Relaxed structures: Cc Cu2GeSe3(010) on Fd-3m MgSc2S4(110)

2 cells of Cu2GeSe3(010) on 1 of MgSc2S4(110), with [101] along [1-10]; the film is strained by −3.5% and −4.4% in the plane and +3.4% along its normal. The learned potential PET-MAD placed the film on the substrate, for up to three pairs of terminations. DFT then relaxed up to 6 Å on each side of the interface, with the rest of the substrate held and the rest of the film rigid, and the same atoms of each slab alone.

The interface (32 Cu, 16 Ge, 10 Mg, 40 S, 20 Sc and 48 Se atoms), relaxed in r2SCAN+rVV10:
166
Lattice="7.5195 0 0 0 10.6342 0 0 0 57.6" pbc="T T F"
S 3.776 6.367 7.061
S 3.757 1.553 7.397
Sc 3.76 4.106 7.581
Mg 3.76 7.926 8.891
S 1.801 9.395 9.136
S 5.714 9.401 9.142
Sc 2.06 1.17 9.239
Sc 5.458 1.175 9.239
S 1.918 3.827 9.193
S 5.599 3.829 9.198
Mg -0.001 5.178 9.464
S 0.001 1.29 10.791
Sc 0 9.346 10.904
S 3.757 1.477 11.011
Sc 3.76 4.069 11.09
S 3.759 6.582 11.113
S 7.518 6.778 11.151
Mg 3.76 0 12.901
Mg 0 2.659 12.901
S 1.991 4.066 12.901
S 5.529 4.066 12.901
Sc 1.88 6.646 12.901
Sc 5.64 6.646 12.901
S 1.769 9.226 12.901
S 5.751 9.226 12.901
S 3.76 6.568 14.67
S 0 6.725 14.67
Sc 3.76 3.988 14.781
Sc 0 9.305 14.781
S 0 1.251 14.892
S 3.76 1.408 14.892
Sc 1.88 1.329 16.66
Sc 5.64 1.329 16.66
S 1.991 3.909 16.66
S 5.529 3.909 16.66
Mg 0 5.317 16.66
Mg 3.76 7.976 16.66
S 1.769 9.383 16.66
S 5.751 9.383 16.66
S 0 1.251 18.43
S 3.76 1.408 18.43
Sc 3.76 3.988 18.54
Sc 0 9.305 18.54
S 3.76 6.568 18.651
S 0 6.725 18.651
Mg -0.001 2.615 20.436
S 1.975 4.074 20.416
S 5.543 4.073 20.417
Sc 1.883 6.677 20.408
Sc 5.636 6.676 20.408
S 1.74 9.227 20.415
S 5.779 9.226 20.416
Mg 3.76 10.546 20.357
S 3.76 6.565 22.183
S -0.001 6.758 22.173
S 3.758 1.417 22.295
Sc 3.758 4.021 22.259
Sc 0 9.346 22.415
S 7.517 1.306 22.524
Mg 7.514 4.983 23.709
Sc 2.036 1.194 24.085
Sc 5.478 1.195 24.084
S 5.516 3.815 24.148
Mg 3.766 8.082 24.146
S 1.994 3.816 24.15
S 1.769 9.416 24.151
S 5.761 9.417 24.164
S 3.756 1.347 25.922
Sc 3.754 3.951 25.988
S 3.788 6.486 26.039
Ge 0.013 2.055 27.497
Se 1.871 9.135 27.702
Se 5.623 9.154 27.739
Se 1.827 3.698 27.906
Se 5.7 3.691 27.873
Ge 3.755 7.727 27.896
Cu 3.768 2.277 28.124
Cu 7.512 8.123 28.565
Se 0.003 1.127 29.795
Cu 1.729 10.171 29.793
Cu 5.758 10.213 29.827
Se 3.734 0.816 29.945
Cu 1.915 4.925 29.9
Cu 5.57 4.886 29.867
Se 7.491 6.259 29.93
Se 3.762 6.365 29.874
Ge 3.842 2.219 31.836
Cu 7.426 2.213 31.875
Se 1.833 3.604 31.897
Se 5.636 3.723 31.92
Ge 0.091 7.569 31.876
Cu 3.671 7.57 31.89
Se 5.604 8.945 31.894
Se 1.871 9.07 31.913
Se 3.725 0.929 33.942
Se 7.485 6.246 33.942
Se 0.003 1.068 33.956
Ge 1.98 4.902 33.992
Cu 5.553 4.864 33.975
Se 3.763 6.385 33.956
Cu 1.793 10.181 33.975
Ge 5.74 10.219 33.992
Cu 3.774 2.224 35.929
Cu 0.014 7.541 35.929
Cu 0.014 2.222 36.021
Se 1.892 3.621 35.963
Se 5.655 3.622 35.984
Cu 3.774 7.539 36.021
Se 1.895 8.939 35.984
Se 5.652 8.938 35.963
Se 7.483 0.925 38.007
Se 3.764 1.068 37.994
Cu 1.792 4.862 37.975
Ge 5.74 4.902 37.956
Se 3.723 6.242 38.007
Se 0.004 6.386 37.994
Ge 1.981 10.219 37.956
Cu 5.552 10.179 37.975
Se 5.605 3.587 40.035
Se 1.883 3.726 40.049
Se 1.845 8.905 40.035
Se 5.643 9.043 40.049
Ge 0.1 2.244 40.085
Cu 3.673 2.206 40.068
Cu 7.433 7.523 40.068
Ge 3.86 7.561 40.085
Cu 5.654 4.883 42.023
Cu 1.894 10.2 42.023
Se 0.012 0.962 42.056
Se 3.775 0.963 42.078
Cu 1.894 4.88 42.114
Se 0.015 6.28 42.078
Se 3.772 6.279 42.056
Cu 5.654 10.198 42.114
Ge 3.861 2.244 44.049
Ge 0.101 7.561 44.049
Cu 7.432 2.203 44.068
Se 1.843 3.583 44.1
Se 5.643 3.727 44.088
Cu 3.672 7.52 44.068
Se 5.603 8.901 44.1
Se 1.884 9.044 44.088
Se 3.728 0.958 46.149
Cu 5.547 4.877 46.13
Se 7.488 6.275 46.149
Cu 1.788 10.194 46.13
Se 7.501 1.079 46.164
Ge 1.966 4.889 46.164
Se 3.741 6.396 46.164
Ge 5.726 10.206 46.164
Se 1.872 3.595 48.111
Se 5.631 8.912 48.111
Se 5.679 3.64 48.151
Se 1.919 8.957 48.151
Cu 3.799 2.163 48.292
Cu 0.039 7.48 48.292
Cu 0.015 2.054 48.375
Cu 3.775 7.372 48.375
Cu 5.588 0.171 49.46
Cu 1.828 5.488 49.46
Ge 1.802 0.168 49.585
Ge 5.562 5.485 49.585
Se 3.704 1.113 50.454
Se 7.464 6.43 50.454
Se 7.446 1.056 50.559
Se 3.686 6.373 50.559

The strained slab of Cc Cu2GeSe3(010) alone (32 Cu, 16 Ge and 48 Se atoms), relaxed in r2SCAN+rVV10:
96
Lattice="7.5195 0 0 0 10.6342 0 0 0 38.4" pbc="T T F"
Se 5.638 3.752 7.731
Se 1.66 9.042 7.66
Se 1.927 3.784 7.764
Se 5.464 9.165 7.835
Ge 0.026 2.855 8.669
Ge 3.544 8.212 8.704
Cu 3.783 2.837 8.773
Cu 7.331 8.177 8.767
Cu 1.958 10.042 9.807
Cu 1.81 4.839 9.91
Cu 5.588 4.761 9.885
Cu 5.745 10.187 9.988
Se 3.792 0.95 10.137
Se 0.112 0.997 10.101
Se 3.716 6.312 10.077
Se 7.437 6.294 10.131
Cu 7.408 2.245 12.107
Ge 3.822 2.259 12.084
Se 1.819 3.644 12.079
Se 5.602 3.765 12.077
Ge 0.09 7.577 12.083
Cu 3.663 7.553 12.096
Se 5.597 8.944 12.086
Se 1.864 9.094 12.07
Se 3.7 0.951 14.145
Se 7.46 6.268 14.145
Se 7.498 1.09 14.158
Ge 1.955 4.924 14.194
Cu 5.528 4.887 14.178
Se 3.738 6.407 14.158
Cu 1.769 10.204 14.178
Ge 5.715 10.241 14.194
Cu 3.749 2.246 16.132
Cu 7.509 7.563 16.132
Cu 7.509 2.244 16.224
Se 1.868 3.643 16.166
Se 5.63 3.644 16.187
Cu 3.75 7.561 16.224
Se 1.871 8.961 16.187
Se 5.628 8.96 16.166
Se 7.458 0.947 18.209
Se 3.739 1.091 18.197
Cu 1.768 4.884 18.178
Ge 5.716 4.925 18.159
Se 3.698 6.264 18.209
Se 7.499 6.408 18.197
Ge 1.956 10.242 18.159
Cu 5.527 10.201 18.178
Se 5.58 3.61 20.238
Se 1.82 8.927 20.238
Cu 3.648 2.228 20.271
Ge 0.076 2.266 20.287
Se 1.859 3.749 20.251
Cu 7.408 7.545 20.271
Ge 3.835 7.583 20.287
Se 5.618 9.066 20.251
Cu 5.629 4.905 22.225
Cu 1.869 10.222 22.225
Se 3.75 0.986 22.28
Se 7.507 0.985 22.259
Cu 1.87 4.903 22.317
Se 3.748 6.302 22.259
Se 7.51 6.303 22.28
Cu 5.63 10.22 22.317
Cu 7.407 2.225 24.271
Ge 3.836 2.266 24.252
Se 1.818 3.606 24.302
Se 5.619 3.749 24.29
Cu 3.647 7.543 24.271
Ge 0.076 7.583 24.252
Se 5.578 8.923 24.302
Se 1.859 9.066 24.29
Cu 5.523 4.9 26.332
Cu 1.763 10.217 26.332
Se 3.704 0.98 26.352
Se 7.476 1.102 26.366
Ge 1.942 4.911 26.367
Se 7.463 6.297 26.352
Se 3.717 6.419 26.366
Ge 5.701 10.228 26.367
Se 1.847 3.617 28.314
Se 5.607 8.934 28.314
Se 5.654 3.663 28.353
Se 1.895 8.98 28.353
Cu 3.774 2.185 28.495
Cu 0.014 7.502 28.495
Cu 7.51 2.077 28.578
Cu 3.75 7.394 28.578
Cu 5.564 0.193 29.663
Cu 1.804 5.51 29.663
Ge 1.778 0.19 29.787
Ge 5.537 5.507 29.787
Se 3.68 1.135 30.657
Se 7.439 6.452 30.657
Se 7.421 1.079 30.762
Se 3.662 6.396 30.762
